Relaxed structures from a DFT study of these cases:
- interstitial O in TaSi2 (P6222)
- off-center O on Ta's site in TaSi2 (P6222)
- off-center O on Si's site in TaSi2 (P6222)

They can include metastable forms and reference structures, such as a clean host or a free molecule. Learned potentials proposed many of the starting structures, and made any amorphous part.

A periodic cell (OSi162Ta81), relaxed in r2SCAN:
244
Lattice="14.3266 0 0 -7.1633 12.4072 0 0 0 19.6811" pbc="T T T"
Si 10.753 3.537 0.989
Si 1.141 0.646 1.088
Si 10.677 0.639 1.064
Si 5.91 0.656 1.09
Ta 3.576 2.067 1.09
Ta 8.353 2.064 1.082
Ta 13.135 2.056 1.055
Si 1.241 3.474 1.094
Si 6.017 3.476 1.089
Si -1.284 4.771 1.104
Si 3.519 4.789 1.086
Si 8.279 4.791 1.08
Ta 1.173 6.187 1.106
Ta 5.962 6.201 1.09
Ta 10.731 6.209 1.075
Si -1.141 7.615 1.093
Si 3.634 7.611 1.094
Si 8.408 7.619 1.09
Si -3.64 8.93 1.092
Si 1.131 8.918 1.094
Si 5.907 8.924 1.09
Ta -5.967 10.337 1.091
Ta -1.194 10.338 1.091
Ta 3.576 10.336 1.089
Si -3.523 11.75 1.091
Si 1.241 11.744 1.089
Si 6.031 11.749 1.084
Si 11.674 2.637 3.012
Si 0.017 1.282 3.268
Si 4.775 1.31 3.276
Si 9.523 1.277 3.284
Si 2.387 2.822 3.279
Si 7.156 2.821 3.269
Ta -0.003 4.126 3.279
Ta 4.772 4.14 3.279
Ta 9.545 4.138 3.261
Si 2.383 5.44 3.278
Si -2.41 5.526 3.278
Si 7.154 5.453 3.28
Si -0.002 6.961 3.29
Si 4.774 6.956 3.278
Si 9.544 6.968 3.274
Ta -2.391 8.27 3.282
Ta 2.383 8.262 3.283
Ta 7.158 8.274 3.279
Si -4.775 9.587 3.28
Si -0.002 9.58 3.279
Si 4.769 9.574 3.28
Si -2.385 11.095 3.28
Si 2.379 11.074 3.276
Si 7.164 11.085 3.278
Ta -4.772 12.395 3.28
Ta -0.004 12.401 3.28
Ta 4.765 12.366 3.268
O -1.758 3.045 4.374
Si 13.208 0.626 5.479
Si 3.651 0.657 5.467
Si 8.424 0.656 5.469
Ta 1.235 2.056 5.479
Ta 5.98 2.068 5.464
Ta 10.755 2.066 5.468
Si 3.547 3.477 5.471
Si 8.299 3.482 5.457
Si 1.296 4.799 5.463
Si 6.031 4.791 5.468
Si 10.745 4.85 5.469
Ta -1.193 6.21 5.486
Ta 3.589 6.204 5.467
Ta 8.359 6.205 5.465
Si -3.643 7.626 5.473
Si 1.142 7.621 5.479
Si 5.911 7.613 5.467
Si -1.136 8.938 5.467
Si 3.641 8.927 5.471
Si 8.411 8.929 5.467
Ta -3.581 10.345 5.468
Ta 1.192 10.344 5.468
Ta 5.978 10.33 5.467
Si -6.019 11.745 5.469
Si -1.248 11.751 5.469
Si 3.526 11.751 5.468
Si -0.957 3.615 5.735
Ta 8.382 2.078 7.641
Si 10.837 3.497 7.643
Si 1.136 0.652 7.663
Si 5.918 0.659 7.653
Si 10.698 0.663 7.653
Ta -1.185 2.06 7.692
Ta 3.587 2.071 7.658
Si 1.271 3.481 7.684
Si 6.037 3.479 7.653
Si 3.536 4.798 7.658
Si 8.302 4.795 7.654
Ta -3.579 6.218 7.672
Ta 1.199 6.206 7.665
Ta 5.97 6.203 7.656
Si -1.125 7.633 7.668
Si 3.641 7.617 7.657
Si 8.413 7.617 7.655
Si -3.639 8.935 7.658
Si 1.144 8.934 7.658
Si 5.913 8.926 7.656
Ta -5.969 10.336 7.656
Ta -1.188 10.344 7.657
Ta 3.585 10.344 7.657
Si 6.033 11.742 7.66
Si -3.519 11.754 7.657
Si 1.256 11.754 7.661
Si -1.276 4.864 7.758
Ta 2.394 0.001 9.845
Ta 7.166 0.002 9.842
Ta 11.942 0.001 9.845
Si 4.782 1.312 9.842
Si 9.558 1.317 9.837
Si 7.173 2.82 9.838
Ta 4.783 4.131 9.841
Ta 9.555 4.14 9.84
Si 2.394 5.447 9.847
Si 7.166 5.447 9.84
Si 4.778 6.96 9.843
Si 9.546 6.969 9.846
Ta -2.387 8.276 9.847
Ta 2.39 8.272 9.843
Ta 7.164 8.274 9.843
Si -4.775 9.588 9.845
Si 0.004 9.586 9.845
Si 4.776 9.583 9.843
Si -2.385 11.097 9.843
Si 2.392 11.099 9.843
Si 7.167 11.097 9.844
Si 0.007 1.309 9.855
Si 2.398 2.819 9.854
Si 11.938 2.834 9.853
Ta 0.008 4.144 9.865
Si -2.408 5.465 9.884
Si 0.006 6.964 9.855
Si 3.644 0.657 12.03
Si 8.419 0.658 12.026
Si 13.192 0.656 12.03
Ta 1.197 2.068 12.034
Ta 5.974 2.069 12.027
Ta 10.745 2.068 12.031
Si -1.252 3.48 12.034
Si 3.53 3.482 12.031
Si 8.301 3.482 12.025
Si 1.259 4.793 12.037
Si 6.03 4.792 12.027
Si 10.796 4.789 12.04
Ta -1.19 6.208 12.038
Ta 3.586 6.205 12.031
Ta 8.357 6.206 12.029
Si -3.641 7.621 12.032
Si 1.141 7.619 12.033
Si 5.913 7.617 12.028
Si -1.133 8.929 12.031
Si 3.642 8.928 12.029
Si 8.415 8.93 12.029
Ta -3.58 10.341 12.03
Ta 1.197 10.341 12.028
Ta 5.971 10.34 12.028
Si -6.025 11.753 12.03
Si -1.249 11.752 12.028
Si 3.526 11.752 12.028
Si 1.136 0.654 14.215
Si 5.91 0.657 14.213
Si 10.687 0.655 14.212
Ta -1.194 2.068 14.214
Ta 3.582 2.068 14.215
Ta 8.356 2.069 14.211
Si 1.253 3.48 14.216
Si 6.026 3.481 14.212
Si 10.804 3.479 14.215
Si -1.251 4.79 14.213
Si 3.523 4.793 14.216
Si 8.295 4.792 14.21
Ta -3.583 6.206 14.214
Ta 1.194 6.205 14.218
Ta 5.968 6.204 14.213
Si -1.135 7.62 14.218
Si 3.639 7.617 14.215
Si 8.413 7.618 14.213
Si -3.641 8.93 14.215
Si 1.136 8.929 14.216
Si 5.91 8.928 14.213
Ta -5.97 10.34 14.214
Ta -1.194 10.341 14.215
Ta 3.581 10.339 14.213
Si -3.524 11.753 14.215
Si 1.251 11.753 14.212
Si 6.029 11.751 14.213
Ta 2.386 0 16.4
Si -0.001 1.311 16.398
Si 4.774 1.31 16.4
Si 9.546 1.306 16.391
Si 2.386 2.822 16.4
Si 7.158 2.821 16.396
Si 11.939 2.825 16.394
Ta -0.001 4.136 16.398
Ta 4.773 4.134 16.4
Ta 9.545 4.135 16.39
Si 2.384 5.445 16.403
Si 7.16 5.446 16.397
Si -2.382 5.452 16.389
Si -0.003 6.959 16.404
Si 4.773 6.958 16.401
Si 9.547 6.964 16.396
Ta -2.389 8.273 16.4
Ta 2.384 8.268 16.402
Ta 7.161 8.271 16.399
Si -4.778 9.584 16.399
Si -0.002 9.581 16.402
Si 4.773 9.58 16.398
Si -2.389 11.095 16.401
Si 2.383 11.091 16.397
Si 7.161 11.095 16.399
Ta -0.004 12.404 16.397
Ta 4.773 12.404 16.394
Si 10.798 4.818 18.544
Si 8.412 0.65 18.581
Si 13.189 0.649 18.573
Si 3.639 0.655 18.586
Ta 1.191 2.066 18.583
Ta 5.968 2.066 18.585
Ta 10.734 2.065 18.563
Si -1.26 3.485 18.575
Si 3.518 3.478 18.585
Si 8.292 3.477 18.574
Si 1.244 4.788 18.591
Si 6.023 4.79 18.584
Ta -1.199 6.202 18.588
Ta 3.579 6.202 18.586
Ta 8.353 6.205 18.581
Si -3.645 7.624 18.582
Si 1.135 7.605 18.59
Si 5.909 7.614 18.585
Si -1.137 8.925 18.588
Si 3.636 8.922 18.586
Si 8.411 8.929 18.584
Ta -3.585 10.34 18.585
Ta 1.194 10.331 18.587
Ta 5.966 10.334 18.583
Si -6.03 11.749 18.584
Si -1.254 11.75 18.586
Si 3.522 11.74 18.575

A periodic cell (OSi162Ta81), relaxed in r2SCAN:
244
Lattice="14.3266 0 0 -7.1633 12.4072 0 0 0 19.6811" pbc="T T T"
Si 5.915 0.65 1.093
Si 1.15 0.653 1.114
Si 10.684 0.661 1.089
Ta 3.596 2.062 1.081
Ta 8.348 2.068 1.094
Si 1.295 3.487 1.126
Si 6.023 3.48 1.093
Si 10.811 3.49 1.094
Si -1.259 4.794 1.112
Si 3.532 4.794 1.095
Si 8.288 4.795 1.097
Ta -3.584 6.217 1.107
Ta 1.198 6.206 1.095
Ta 5.965 6.205 1.093
Si -1.133 7.614 1.101
Si 3.637 7.621 1.094
Si 8.414 7.617 1.096
Si -3.638 8.93 1.096
Si 1.141 8.927 1.093
Si 5.909 8.925 1.102
Ta -1.191 10.334 1.094
Ta 3.585 10.345 1.09
Ta 8.352 10.335 1.095
Si -3.519 11.738 1.1
Si 1.25 11.748 1.095
Si 6.052 11.775 1.089
Ta 13.117 2.058 1.285
Ta 7.166 0.001 3.283
Ta 11.947 0.017 3.279
Si 0.014 1.292 3.338
Si 4.778 1.31 3.283
Si 9.548 1.316 3.284
Si 2.399 2.81 3.288
Si 7.163 2.825 3.284
Si 11.903 2.85 3.341
Ta -0.007 4.114 3.294
Ta 4.774 4.138 3.283
Ta 9.543 4.149 3.285
Si 2.387 5.443 3.284
Si -2.387 5.452 3.29
Si 7.158 5.453 3.282
Si 0.003 6.961 3.285
Si 4.774 6.963 3.282
Si 9.548 6.961 3.289
Ta -2.388 8.27 3.284
Ta 2.39 8.277 3.284
Ta 7.162 8.274 3.285
Si -4.775 9.587 3.284
Si 0.003 9.581 3.282
Si 4.777 9.593 3.283
Si -2.381 11.093 3.283
Si 2.391 11.101 3.281
Si 7.165 11.087 3.292
Ta -4.765 12.396 3.289
Si 13.182 0.649 5.486
Si 3.644 0.655 5.472
Si 8.413 0.655 5.469
Ta 1.2 2.069 5.484
Ta 5.97 2.068 5.47
Ta 10.732 2.068 5.49
Si -1.254 3.483 5.486
Si 3.528 3.48 5.471
Si 8.297 3.48 5.47
Si 1.251 4.792 5.471
Si 6.026 4.791 5.469
Si 10.798 4.797 5.476
Ta -1.193 6.206 5.475
Ta 3.581 6.204 5.469
Ta 8.354 6.205 5.47
Si -3.639 7.617 5.472
Si 1.138 7.614 5.466
Si 5.91 7.616 5.469
Si -1.133 8.927 5.469
Si 3.641 8.931 5.467
Si 8.415 8.926 5.472
Ta -3.579 10.339 5.47
Ta 1.197 10.339 5.468
Ta 5.973 10.335 5.478
Si -6.025 11.748 5.475
Si -1.249 11.751 5.469
Si 3.526 11.752 5.471
Si 1.135 0.653 7.66
Si 5.912 0.655 7.654
Si 10.685 0.651 7.661
Ta -1.195 2.068 7.663
Ta 3.583 2.067 7.656
Ta 8.357 2.068 7.655
Si 1.254 3.482 7.66
Si 6.028 3.48 7.654
Si 10.803 3.485 7.66
Si -1.254 4.795 7.66
Si 3.524 4.792 7.654
Si 8.297 4.792 7.655
Ta -3.583 6.206 7.659
Ta 1.194 6.205 7.654
Ta 5.968 6.203 7.655
Si -1.135 7.618 7.656
Si 3.639 7.616 7.654
Si 8.415 7.615 7.656
Si -3.64 8.929 7.656
Si 1.137 8.927 7.653
Si 5.91 8.925 7.657
Ta -5.969 10.338 7.658
Ta -1.193 10.339 7.654
Ta 3.58 10.338 7.656
Si 6.029 11.749 7.66
Si -3.522 11.751 7.655
Si 1.252 11.75 7.654
Ta 7.163 -0.001 9.839
Ta 11.939 -0.001 9.841
Si 0.001 1.311 9.842
Si 4.776 1.31 9.839
Si 9.55 1.311 9.84
Si 2.389 2.823 9.839
Si 7.162 2.824 9.839
Si 11.936 2.824 9.841
Ta 0 4.135 9.84
Ta 4.776 4.136 9.838
Ta 9.548 4.137 9.839
Si -2.387 5.449 9.84
Si 2.388 5.447 9.838
Si 7.162 5.448 9.839
Si 0 6.96 9.839
Si 4.775 6.96 9.839
Si 9.55 6.961 9.841
Ta -2.388 8.271 9.84
Ta 2.387 8.271 9.84
Ta 7.163 8.272 9.841
Si -4.775 9.583 9.841
Si 0 9.582 9.84
Si 4.775 9.583 9.841
Si -2.387 11.094 9.84
Si 2.387 11.095 9.84
Si 7.164 11.093 9.842
Ta -4.774 12.405 9.84
Si 3.642 0.651 12.023
Si 8.415 0.653 12.023
Si 13.194 0.654 12.022
Ta 1.197 2.064 12.022
Ta 5.97 2.067 12.023
Ta 10.742 2.068 12.022
Si -1.255 3.482 12.018
Si 3.525 3.482 12.022
Si 8.298 3.481 12.021
Si 1.251 4.791 12.024
Si 6.026 4.793 12.023
Si 10.8 4.796 12.018
Ta -1.194 6.205 12.024
Ta 3.58 6.206 12.024
Ta 8.355 6.206 12.024
Si -3.641 7.618 12.025
Si 1.136 7.614 12.025
Si 5.91 7.617 12.025
Si -1.136 8.926 12.026
Si 3.638 8.928 12.025
Si 8.416 8.928 12.026
Ta -3.58 10.338 12.026
Ta 1.194 10.336 12.025
Ta 5.969 10.34 12.026
Si -6.026 11.748 12.024
Si -1.25 11.749 12.024
Si 3.524 11.75 12.024
Si 1.149 0.651 14.211
Si 5.915 0.654 14.21
Si 10.688 0.651 14.206
Ta -1.191 2.072 14.194
Ta 3.594 2.067 14.202
Ta 8.356 2.068 14.204
Si 1.26 3.472 14.194
Si 6.027 3.48 14.205
Si 10.792 3.489 14.195
Si -1.268 4.79 14.2
Si 3.526 4.795 14.206
Si 8.292 4.794 14.206
Ta 1.189 6.199 14.211
Ta 5.966 6.204 14.209
Ta 10.733 6.206 14.206
Si -1.138 7.615 14.212
Si 3.639 7.618 14.21
Si 8.41 7.619 14.211
Si -3.64 8.927 14.214
Si 1.136 8.922 14.211
Si 5.909 8.929 14.211
Ta -5.967 10.339 14.211
Ta -1.192 10.336 14.211
Ta 3.581 10.339 14.206
Si -3.521 11.75 14.212
Si 1.253 11.749 14.208
Si 6.033 11.754 14.212
Ta 0.01 4.159 16.35
Ta 2.405 -0.001 16.408
Ta 11.946 0.009 16.4
Si 0.039 1.321 16.359
Si 4.789 1.314 16.393
Si 9.535 1.304 16.383
Si 2.42 2.842 16.375
Si 7.156 2.823 16.39
Si 11.894 2.777 16.35
Ta 9.541 4.142 16.386
Ta 4.786 4.151 16.386
Si -2.397 5.467 16.387
Si 2.392 5.455 16.397
Si 7.163 5.452 16.395
Si -0.001 6.954 16.402
Si 4.776 6.964 16.399
Si 9.542 6.968 16.396
Ta -2.39 8.263 16.404
Ta 2.387 8.27 16.399
Ta 7.16 8.279 16.397
Si -4.775 9.588 16.402
Si 0 9.578 16.397
Si 4.774 9.591 16.396
Si -2.382 11.09 16.397
Si 2.389 11.09 16.396
Si 7.165 11.087 16.398
Ta 0 12.397 16.39
Si -1.517 3.642 18.398
Si 3.688 0.618 18.588
Si 13.099 0.604 18.587
Si 8.39 0.655 18.584
Ta 1.347 2.046 18.554
Ta 5.982 2.062 18.589
Ta 10.635 2.095 18.577
Si 3.568 3.493 18.579
Si 8.279 3.48 18.58
Si 1.242 4.76 18.589
Si 6.025 4.796 18.584
Si 10.684 4.839 18.608
Ta -1.19 6.186 18.602
Ta 3.579 6.207 18.589
Ta 8.339 6.215 18.584
Si -3.648 7.623 18.591
Si 1.141 7.61 18.589
Si 5.907 7.621 18.586
Si -1.137 8.926 18.587
Si 3.636 8.931 18.585
Si 8.415 8.931 18.586
Ta -3.575 10.333 18.587
Ta 1.193 10.331 18.584
Ta 5.971 10.328 18.596
Si -1.239 11.74 18.584
Si -6.053 11.767 18.594
Si 3.497 11.762 18.584
O -0.677 2.262 18.958

A periodic cell (OSi162Ta80), relaxed in r2SCAN:
243
Lattice="14.3266 0 0 -7.1633 12.4072 0 0 0 19.6811" pbc="T T T"
Si 1.311 0.633 0.998
Si 5.912 0.657 1.093
Si 10.711 0.662 1.11
Ta 3.587 2.085 1.085
Ta 8.357 2.068 1.101
Si 10.88 3.434 1.082
Si 1.25 3.508 1.07
Si 6.037 3.483 1.09
Si -1.246 4.705 1.105
Si 3.517 4.791 1.089
Si 8.324 4.782 1.086
Ta -3.564 6.178 1.094
Ta 1.201 6.21 1.085
Ta 5.978 6.21 1.093
Si -1.138 7.59 1.101
Si 3.644 7.619 1.096
Si 8.42 7.61 1.093
Si -3.638 8.921 1.097
Si 1.139 8.923 1.096
Si 5.91 8.941 1.102
Ta -1.192 10.335 1.093
Ta 3.553 10.333 1.098
Ta 8.357 10.33 1.09
Si -3.497 11.738 1.1
Si 1.261 11.762 1.099
Si 6.009 11.814 1.172
O -0.361 1.032 1.331
Si -0.173 1.409 3.16
Si 12.019 2.692 3.221
Ta 2.371 0.019 3.269
Ta 7.144 0 3.283
Si 4.765 1.321 3.277
Si 9.553 1.302 3.279
Si 2.365 2.816 3.265
Si 7.161 2.817 3.28
Ta 0.01 4.132 3.302
Ta 4.784 4.139 3.278
Ta 9.57 4.105 3.267
Si -2.375 5.434 3.283
Si 2.391 5.444 3.275
Si 7.177 5.439 3.275
Si -0.002 6.947 3.277
Si 4.779 6.955 3.278
Si 9.556 6.951 3.282
Ta -2.39 8.265 3.283
Ta 2.386 8.263 3.28
Ta 7.166 8.272 3.279
Si -4.778 9.585 3.281
Si -0.006 9.576 3.282
Si 4.769 9.588 3.286
Si -2.398 11.097 3.283
Si 2.36 11.084 3.283
Si 7.159 11.13 3.278
Ta 4.712 12.36 3.372
Si 3.629 0.653 5.464
Si 8.403 0.654 5.467
Si 13.2 0.663 5.478
Ta 1.187 2.059 5.467
Ta 5.967 2.067 5.467
Ta 10.737 2.065 5.473
Si -1.265 3.46 5.461
Si 3.521 3.477 5.456
Si 8.305 3.475 5.464
Si 1.252 4.784 5.47
Si 6.03 4.791 5.466
Si 10.809 4.775 5.462
Ta -1.194 6.197 5.473
Ta 3.583 6.204 5.466
Ta 8.362 6.196 5.466
Si -3.642 7.614 5.467
Si 1.135 7.612 5.468
Si 5.911 7.614 5.465
Si -1.142 8.92 5.468
Si 3.635 8.923 5.472
Si 8.414 8.924 5.464
Ta -3.59 10.339 5.47
Ta 1.177 10.333 5.476
Ta 5.966 10.337 5.471
Si 3.493 11.742 5.494
Si -6.036 11.765 5.46
Si -1.26 11.75 5.47
Ta 3.578 2.068 7.649
Si 1.247 3.471 7.648
Si 3.522 4.787 7.649
Ta 10.745 6.201 7.65
Ta 8.354 10.336 7.649
Si 1.133 0.653 7.653
Si 5.907 0.654 7.655
Si 10.684 0.657 7.658
Ta 8.353 2.066 7.657
Ta 13.128 2.067 7.674
Si 6.026 3.48 7.652
Si 10.801 3.478 7.657
Si -1.253 4.781 7.651
Si 8.3 4.787 7.652
Ta 1.19 6.199 7.653
Ta 5.968 6.202 7.654
Si -1.141 7.612 7.657
Si 3.637 7.612 7.655
Si 8.413 7.613 7.652
Si -3.642 8.924 7.654
Si 1.133 8.921 7.657
Si 5.912 8.925 7.655
Ta -1.198 10.337 7.655
Ta 3.577 10.333 7.663
Si -3.53 11.75 7.653
Si 1.246 11.751 7.657
Si 6.021 11.754 7.651
Ta 2.387 0 9.84
Ta 7.16 0.001 9.842
Si 0.002 1.307 9.842
Si 4.772 1.313 9.838
Si 9.548 1.311 9.841
Si 2.386 2.824 9.836
Si 7.162 2.825 9.84
Si 11.935 2.826 9.844
Ta 0.001 4.134 9.838
Ta 4.776 4.137 9.839
Ta 9.55 4.136 9.842
Si -2.388 5.448 9.839
Si 2.388 5.447 9.839
Si 7.164 5.447 9.84
Si -0.001 6.959 9.841
Si 4.775 6.96 9.84
Si 9.552 6.959 9.839
Ta -2.389 8.272 9.842
Ta 2.387 8.271 9.843
Ta 7.164 8.27 9.841
Si -4.777 9.583 9.839
Si -0.001 9.583 9.842
Si 4.776 9.581 9.843
Si -2.39 11.096 9.84
Si 2.383 11.096 9.843
Si 7.162 11.094 9.837
Ta 4.773 12.404 9.842
Si 3.639 0.654 12.025
Si 8.414 0.656 12.028
Si 13.192 0.653 12.023
Ta 1.196 2.069 12.025
Ta 5.968 2.068 12.025
Ta 10.744 2.069 12.026
Si -1.251 3.485 12.023
Si 3.524 3.483 12.025
Si 8.299 3.482 12.027
Si 1.252 4.794 12.026
Si 6.027 4.793 12.026
Si 10.802 4.793 12.029
Ta -1.194 6.205 12.026
Ta 3.582 6.206 12.026
Ta 8.357 6.206 12.027
Si -3.64 7.615 12.029
Si 1.135 7.617 12.028
Si 5.912 7.618 12.029
Si -1.137 8.927 12.029
Si 3.64 8.929 12.029
Si 8.416 8.929 12.029
Ta -3.581 10.338 12.027
Ta 1.192 10.34 12.029
Ta 5.97 10.339 12.025
Si -6.026 11.749 12.026
Si -1.253 11.752 12.028
Si 3.523 11.75 12.029
Si 1.139 0.658 14.208
Si 5.914 0.657 14.212
Si 10.686 0.656 14.208
Ta -1.195 2.07 14.196
Ta 3.586 2.069 14.207
Ta 8.359 2.071 14.213
Si 1.25 3.484 14.212
Si 6.031 3.481 14.21
Si 10.809 3.477 14.215
Si -1.25 4.792 14.212
Si 3.526 4.796 14.21
Si 8.302 4.795 14.212
Ta -3.581 6.204 14.219
Ta 1.197 6.206 14.211
Ta 5.973 6.206 14.215
Si -1.133 7.613 14.216
Si 3.644 7.621 14.214
Si 8.415 7.618 14.216
Si -3.637 8.928 14.216
Si 1.136 8.927 14.216
Si 5.914 8.934 14.216
Ta -5.967 10.341 14.218
Ta -1.193 10.34 14.215
Ta 3.582 10.34 14.215
Si -3.523 11.75 14.213
Si 1.254 11.751 14.216
Si 6.033 11.753 14.205
Ta 2.387 0.004 16.399
Ta 7.162 0.001 16.401
Si -0.004 1.311 16.373
Si 4.782 1.319 16.395
Si 9.555 1.311 16.394
Si 2.406 2.846 16.38
Si 7.166 2.828 16.399
Si 11.957 2.836 16.405
Ta 0.002 4.141 16.398
Ta 4.789 4.15 16.392
Ta 9.556 4.135 16.395
Si -2.377 5.436 16.407
Si 2.398 5.461 16.399
Si 7.172 5.454 16.402
Si 0.003 6.955 16.403
Si 4.785 6.972 16.4
Si 9.554 6.963 16.402
Ta -2.383 8.266 16.402
Ta 2.394 8.279 16.401
Ta 7.167 8.286 16.405
Si -4.773 9.585 16.405
Si -0.001 9.583 16.403
Si 4.788 9.61 16.415
Si -2.387 11.097 16.403
Si 2.387 11.095 16.407
Si 7.152 11.106 16.406
Ta 4.772 12.406 16.378
Si 13.125 0.803 18.538
Ta 1.252 2.096 18.497
Si 3.652 0.661 18.574
Si 8.414 0.658 18.593
Ta 5.978 2.068 18.589
Ta 10.738 2.06 18.565
Si 3.542 3.498 18.583
Si 8.311 3.477 18.59
Si 1.262 4.797 18.577
Si 6.036 4.8 18.586
Si 10.809 4.778 18.584
Ta -1.176 6.176 18.6
Ta 3.597 6.223 18.585
Ta 8.365 6.205 18.586
Si -3.632 7.608 18.587
Si 1.145 7.618 18.586
Si 5.917 7.644 18.594
Si -1.134 8.91 18.594
Si 3.644 8.941 18.59
Si 8.42 8.926 18.589
Ta -3.581 10.337 18.589
Ta 1.191 10.337 18.591
Ta 5.968 10.411 18.641
Si -1.244 11.748 18.59
Si -6.044 11.77 18.59
Si 3.528 11.767 18.6
Si -1.17 3.333 18.673
